Relaxed point defects in CsPbCl3 (Pnma)

Each is one defect in a periodic cell, named by the atoms that it adds and removes. Nearby atoms may have rearranged, and its site needn't be the most stable one. Unless it was free, the lattice is the bulk crystal's, which may come from another functional.

S in place of one Cl atom (Cl35Cs12Pb12S, charge -1), relaxed in r2SCAN+rVV10:
60
Lattice="8.0141 0 -7.6811 0 -11.2299 0 -8.0141 0 -15.3622" pbc="T T T"
Cl 0.025 -2.806 -22.594
Cl -1.599 -10.801 -20.705
Cl -1.6 -6.043 -20.708
Cs 0.564 -8.422 -19.326
Pb -3.979 -5.615 -19.163
Pb -3.979 -0.001 -19.162
Cs -0.406 -2.804 -19.106
Cl -4.059 -8.423 -18.576
Cl 1.558 -5.262 -17.721
Cl 1.572 -0.35 -17.723
Cl -2.406 -5.165 -16.842
Cl -2.406 -0.448 -16.841
Cl -0.096 -8.423 -15.878
Cs 3.491 -2.808 -15.703
Pb 0.016 -5.612 -15.383
Pb 0.022 0 -15.384
Cs -4.441 -2.808 -15.275
Cs -3.489 -8.421 -15.032
Cl 0.089 -2.807 -14.862
Cl -5.663 -10.884 -13.893
Cl 2.419 -10.808 -13.891
Cl -5.665 -5.96 -13.891
Cl 2.421 -6.032 -13.894
Cl -1.536 -10.931 -13.045
Cl -1.544 -5.914 -13.043
Cl 4.06 -2.807 -12.143
Cl -4.046 -2.805 -11.864
Cs 0.321 -8.421 -11.593
Pb 3.966 -5.614 -11.556
Pb 3.967 -0.001 -11.553
Pb -3.976 -11.024 -11.497
Pb -3.985 -5.816 -11.497
Cs -0.615 -2.809 -11.4
S -3.935 -8.424 -11.158
Cl 3.838 -8.422 -10.968
Cl 1.582 -5.17 -10.019
Cl 1.584 -0.45 -10.018
Cl 5.574 -5.221 -9.213
Cl 5.572 -0.394 -9.212
Cl -2.339 -5.248 -9.14
Cl -2.344 -0.364 -9.138
Cl -0.004 -8.422 -8.101
Cs 3.515 -2.81 -7.821
Cs -3.533 -8.421 -7.687
Pb 0.006 -5.602 -7.652
Pb 0.008 -0.012 -7.652
Cs 4.495 -8.424 -7.546
Cl 0.091 -2.805 -7.084
Cl 2.446 -10.836 -6.145
Cl 2.448 -6.011 -6.143
Cl -1.588 -10.841 -5.304
Cl -1.589 -6.008 -5.307
Cl 4.127 -2.808 -4.391
Cs 0.53 -8.422 -4.026
Cs -0.535 -2.807 -3.654
Cl 1.583 -5.22 -2.364
Cl 1.584 -0.393 -2.364
Cl -0.09 -8.422 -0.585
Pb -0.004 -11.219 -0.019
Pb -0.007 -5.623 -0.022

S in place of one Cl atom (Cl35Cs12Pb12S, charge +1), relaxed in r2SCAN+rVV10:
60
Lattice="8.0141 0 -7.6811 0 -11.2299 0 -8.0141 0 -15.3622" pbc="T T T"
Pb -0.025 -5.641 -23.001
Cl 0.247 -2.862 -22.548
Cl -1.711 -11.006 -20.845
Cl -1.617 -5.95 -20.681
Pb -4.014 -5.623 -19.177
Cs -0.489 -2.763 -19.094
Cs -0.24 -8.605 -18.899
Cl -3.947 -8.437 -18.783
Cl 1.602 -0.346 -17.742
Cl 1.658 -5.033 -17.62
Cl -2.231 -0.184 -17.031
Cl -2.362 -5.339 -16.854
Cs -4.319 -2.646 -15.69
Cl 0.177 -8.353 -15.524
Cs 3.619 -2.711 -15.475
Pb 0.086 -11.204 -15.324
Cs -3.316 -8.499 -15.307
Pb 0.047 -5.519 -15.293
Cl 0.045 -2.74 -14.831
Cl -5.48 -10.953 -14.046
Cl 2.454 -10.919 -13.821
Cl 2.472 -5.851 -13.774
Cl -5.826 -7.329 -13.282
Cl -1.587 -10.805 -13.037
Cl -1.559 -5.864 -12.94
Cl -3.894 -2.583 -12.135
Cl 4.129 -2.794 -12.005
S -4.679 -8.139 -11.756
Cs 0.548 -8.382 -11.703
Pb -4.082 -11.115 -11.64
Pb 4.055 -5.569 -11.49
Pb -3.988 -5.405 -11.466
Pb 4.068 -0.014 -11.483
Cs -0.418 -2.71 -11.36
Cl 4.025 -8.395 -11.125
Cl 1.656 -5.199 -9.98
Cl 1.654 -0.313 -9.989
Cl -2.537 -5.399 -9.204
Cl 5.667 -0.491 -9.196
Cl -2.46 -0.158 -9.245
Cl 5.772 -5.2 -9.056
Cl -0.045 -8.399 -8.205
Cs 3.483 -2.779 -7.767
Pb -0.06 -11.205 -7.732
Pb 0.02 -5.62 -7.687
Cs 4.381 -8.452 -7.611
Cs -3.503 -8.404 -7.314
Cl -0.079 -2.799 -7.312
Cl 2.346 -10.873 -6.188
Cl 2.348 -5.958 -6.15
Cl -1.574 -10.858 -5.339
Cl -1.561 -5.967 -5.325
Cl 4.009 -2.827 -4.234
Cs 0.507 -8.427 -3.982
Pb 3.958 -0.011 -3.907
Cs -0.379 -2.839 -3.772
Cl 1.569 -0.35 -2.396
Cl 1.641 -5.289 -2.224
Cl -0.201 -8.442 -0.567
Pb 0.026 -0.018 -0.043
